Relaxed structures: La(001) on YF3(001) (β-YF3 structure)

The metal film is strained to fit the substrate, and the learned potential PET-MAD placed it. DFT then relaxed the substrate's upper half and the film's two nearest planes, with the rest of the film rigid.

The interface (72 F, 40 La and 24 Y atoms), relaxed in r2SCAN+rVV10:
136
Lattice="0 6.8384 0 -19.0931 0 0 0 0 29.7667" pbc="T T F"
F -16.571 0.232 5.5
F -10.207 0.232 5.5
F -3.843 0.232 5.5
F -16.572 3.185 5.501
F -10.208 3.185 5.501
F -3.843 3.185 5.501
F -18.822 5.128 6.167
F -12.457 5.128 6.167
F -6.093 5.128 6.167
Y -15.112 1.709 6.3
Y -8.748 1.709 6.3
Y -2.383 1.709 6.3
Y -16.717 5.128 6.665
Y -10.352 5.128 6.665
Y -3.988 5.128 6.665
F -13.012 1.709 6.825
F -6.647 1.709 6.825
F -0.283 1.709 6.825
F -14.755 3.858 6.897
F -8.39 3.858 6.897
F -2.026 3.858 6.897
F -14.755 6.398 6.897
F -8.39 6.398 6.897
F -2.026 6.398 6.897
F -17.937 3.779 8.04
F -11.573 3.779 8.04
F -5.208 3.779 8.04
F -17.937 6.478 8.039
F -11.573 6.478 8.039
F -5.208 6.478 8.039
F -16.075 1.71 8.199
F -9.711 1.71 8.199
F -3.347 1.71 8.199
Y -13.466 5.129 8.245
Y -7.102 5.129 8.245
Y -0.738 5.129 8.245
Y -18.261 1.71 8.853
Y -11.897 1.71 8.853
Y -5.533 1.71 8.853
F -15.772 5.129 8.955
F -9.408 5.129 8.955
F -3.043 5.129 8.955
F -13.785 0.432 9.094
F -7.421 0.432 9.094
F -1.056 0.432 9.094
F -13.785 2.987 9.094
F -7.421 2.987 9.094
F -1.056 2.987 9.094
F -16.879 0.415 10.245
F -4.193 0.44 10.245
F -10.531 2.982 10.228
F -4.2 2.99 10.224
F -10.566 0.452 10.269
F -16.902 2.965 10.304
F -12.464 5.131 10.341
F -18.817 5.035 10.371
F -6.129 5.172 10.386
Y -15.033 1.679 10.569
Y -8.676 1.71 10.562
Y -2.314 1.724 10.556
Y -16.595 5.115 11.047
Y -10.304 5.133 10.979
Y -3.929 5.148 10.979
F -12.846 1.701 11.114
F -6.482 1.722 11.081
F -0.096 1.696 11.066
F -2.112 3.885 11.319
F -14.694 6.396 11.335
F -14.762 3.786 11.414
F -8.436 3.855 11.406
F -8.46 6.4 11.359
F -2.083 6.429 11.426
F -11.48 3.85 12.416
F -5.101 3.887 12.442
F -17.923 6.348 12.365
F -3.316 1.733 12.491
F -11.446 6.358 12.536
F -16.009 1.552 12.633
F -9.63 1.781 12.563
F -5.006 6.386 12.576
F -17.737 3.83 12.663
Y -7.006 5.143 12.691
Y -0.702 5.074 12.69
Y -13.403 5.064 12.8
Y -18.196 1.6 13.126
Y -11.734 1.715 13.092
Y -5.395 1.744 13.088
F -0.921 2.899 13.332
F -15.581 5.285 13.367
F -7.201 0.415 13.45
F -13.537 2.99 13.668
F -7.129 3.111 13.705
F -0.766 0.246 13.775
F -13.44 0.292 13.766
F -2.626 5.031 13.816
F -8.935 5.184 13.759
La -16.799 4.184 15.228
La -15.476 0.629 15.334
La -9.233 3.396 15.453
La -1.885 3.296 15.59
La -8.025 0.013 15.785
La -4.14 6.454 15.876
La -0.146 6.436 16.117
La -12.034 6.546 16.106
La -12.757 3.37 16.231
La -5.572 3.239 16.306
La -18.004 2.198 18.095
La -14.733 5.078 18.443
La -14.249 1.596 18.729
La -10.185 1.705 18.732
La -10.549 5.123 18.735
La -2.585 1.53 18.785
La -6.878 4.992 18.751
La -2.953 5.027 18.764
La -18.191 5.426 18.846
La -6.46 1.511 18.873
La -16.181 3.367 21.328
La -12.363 3.367 21.328
La -8.544 3.367 21.328
La -4.725 3.367 21.328
La -0.907 3.367 21.328
La -16.181 6.786 21.328
La -12.363 6.786 21.328
La -8.544 6.786 21.328
La -4.725 6.786 21.328
La -0.907 6.786 21.328
La -18.09 1.658 23.943
La -14.272 1.658 23.943
La -10.453 1.658 23.943
La -6.635 1.658 23.943
La -2.816 1.658 23.943
La -18.09 5.077 23.943
La -14.272 5.077 23.943
La -10.453 5.077 23.943
La -6.635 5.077 23.943
La -2.816 5.077 23.943

The strained film alone (40 La atoms), relaxed in r2SCAN+rVV10:
40
Lattice="0 6.8384 0 -19.0931 0 0 0 0 29.7667" pbc="T T F"
La -16.49 3.444 16.072
La -12.654 3.402 16.074
La -1.231 3.363 16.084
La -0.573 6.697 16.149
La -8.196 6.82 16.066
La -4.359 6.798 16.079
La -8.857 3.325 16.173
La -5.054 3.325 16.169
La -15.808 6.647 16.197
La -12.004 6.747 16.16
La -17.827 1.632 18.683
La -6.372 1.593 18.706
La -2.554 1.632 18.684
La -14.046 1.716 18.651
La -10.203 1.689 18.711
La -6.87 5.038 18.692
La -18.357 5.054 18.746
La -14.499 5.069 18.733
La -10.643 5.127 18.709
La -3.057 5.092 18.73
La -16.181 3.367 21.328
La -12.363 3.367 21.328
La -8.544 3.367 21.328
La -4.725 3.367 21.328
La -0.907 3.367 21.328
La -16.181 6.786 21.328
La -12.363 6.786 21.328
La -8.544 6.786 21.328
La -4.725 6.786 21.328
La -0.907 6.786 21.328
La -18.09 1.658 23.943
La -14.272 1.658 23.943
La -10.453 1.658 23.943
La -6.635 1.658 23.943
La -2.816 1.658 23.943
La -18.09 5.077 23.943
La -14.272 5.077 23.943
La -10.453 5.077 23.943
La -6.635 5.077 23.943
La -2.816 5.077 23.943

The substrate's slab alone (72 F and 24 Y atoms), relaxed in r2SCAN+rVV10:
96
Lattice="0 6.8384 0 -19.0931 0 0 0 0 29.7667" pbc="T T F"
F -16.571 0.232 5.5
F -10.207 0.232 5.5
F -3.843 0.232 5.5
F -16.572 3.185 5.501
F -10.208 3.185 5.501
F -3.843 3.185 5.501
F -18.822 5.128 6.167
F -12.457 5.128 6.167
F -6.093 5.128 6.167
Y -15.112 1.709 6.3
Y -8.748 1.709 6.3
Y -2.383 1.709 6.3
Y -16.717 5.128 6.665
Y -10.352 5.128 6.665
Y -3.988 5.128 6.665
F -13.012 1.709 6.825
F -6.647 1.709 6.825
F -0.283 1.709 6.825
F -14.755 3.858 6.897
F -8.39 3.858 6.897
F -2.026 3.858 6.897
F -14.755 6.398 6.897
F -8.39 6.398 6.897
F -2.026 6.398 6.897
F -17.937 3.779 8.04
F -11.573 3.779 8.04
F -5.208 3.779 8.04
F -17.937 6.478 8.039
F -11.573 6.478 8.039
F -5.208 6.478 8.039
F -16.075 1.71 8.199
F -9.711 1.71 8.199
F -3.347 1.71 8.199
Y -13.466 5.129 8.245
Y -7.102 5.129 8.245
Y -0.738 5.129 8.245
Y -18.261 1.71 8.853
Y -11.897 1.71 8.853
Y -5.533 1.71 8.853
F -15.772 5.129 8.955
F -9.408 5.129 8.955
F -3.043 5.129 8.955
F -13.785 0.432 9.094
F -7.421 0.432 9.094
F -1.056 0.432 9.094
F -13.785 2.987 9.094
F -7.421 2.987 9.094
F -1.056 2.987 9.094
F -16.947 0.429 10.251
F -10.583 0.429 10.251
F -4.219 0.429 10.251
F -16.947 2.99 10.251
F -10.583 2.99 10.251
F -4.219 2.99 10.251
F -18.855 5.129 10.382
F -12.491 5.129 10.382
F -6.126 5.129 10.382
Y -15.105 1.71 10.508
Y -8.741 1.71 10.508
Y -2.376 1.71 10.508
F -12.892 1.709 11.141
F -6.528 1.709 11.141
F -0.164 1.709 11.141
Y -16.629 5.129 11.101
Y -10.265 5.129 11.101
Y -3.9 5.129 11.101
F -14.727 3.786 11.297
F -8.363 3.786 11.297
F -1.998 3.786 11.297
F -14.727 6.471 11.297
F -8.363 6.471 11.297
F -1.998 6.471 11.297
F -16.189 1.709 12.525
F -9.824 1.709 12.525
F -3.46 1.709 12.525
F -17.915 3.856 12.462
F -11.551 3.856 12.462
F -5.187 3.856 12.462
F -17.915 6.401 12.461
F -11.551 6.401 12.461
F -5.187 6.401 12.461
Y -13.512 5.128 12.679
Y -7.147 5.128 12.679
Y -0.783 5.128 12.679
Y -18.296 1.709 13.042
Y -11.932 1.709 13.042
Y -5.567 1.709 13.042
F -15.615 5.129 13.18
F -9.25 5.129 13.18
F -2.886 5.129 13.18
F -13.385 0.233 13.842
F -7.021 0.233 13.842
F -0.657 0.233 13.842
F -13.386 3.186 13.842
F -7.021 3.186 13.842
F -0.657 3.186 13.842

The strained film alone (40 La atoms), relaxed in r2SCAN+rVV10:
40
Lattice="0 6.8384 0 -19.0931 0 0 0 0 29.7667" pbc="T T F"
La -15.949 2.007 15.867
La -12.131 2.007 15.867
La -8.312 2.007 15.867
La -4.493 2.007 15.867
La -0.675 2.007 15.867
La -15.939 5.426 15.874
La -12.12 5.426 15.874
La -8.302 5.426 15.874
La -4.483 5.426 15.873
La -0.664 5.426 15.873
La -17.853 0.302 18.478
La -14.034 0.302 18.478
La -10.216 0.302 18.478
La -6.397 0.302 18.478
La -2.579 0.302 18.478
La -17.853 3.711 18.478
La -14.035 3.711 18.478
La -10.216 3.711 18.478
La -6.397 3.711 18.478
La -2.579 3.711 18.478
La -15.944 2.008 21.038
La -12.125 2.008 21.038
La -8.307 2.008 21.038
La -4.488 2.008 21.038
La -0.67 2.008 21.038
La -15.944 5.427 21.038
La -12.125 5.427 21.038
La -8.307 5.427 21.038
La -4.488 5.427 21.038
La -0.67 5.427 21.038
La -17.853 0.298 23.653
La -14.035 0.298 23.653
La -10.216 0.298 23.653
La -6.398 0.298 23.653
La -2.579 0.298 23.653
La -17.853 3.718 23.653
La -14.035 3.718 23.653
La -10.216 3.718 23.653
La -6.398 3.718 23.653
La -2.579 3.718 23.653
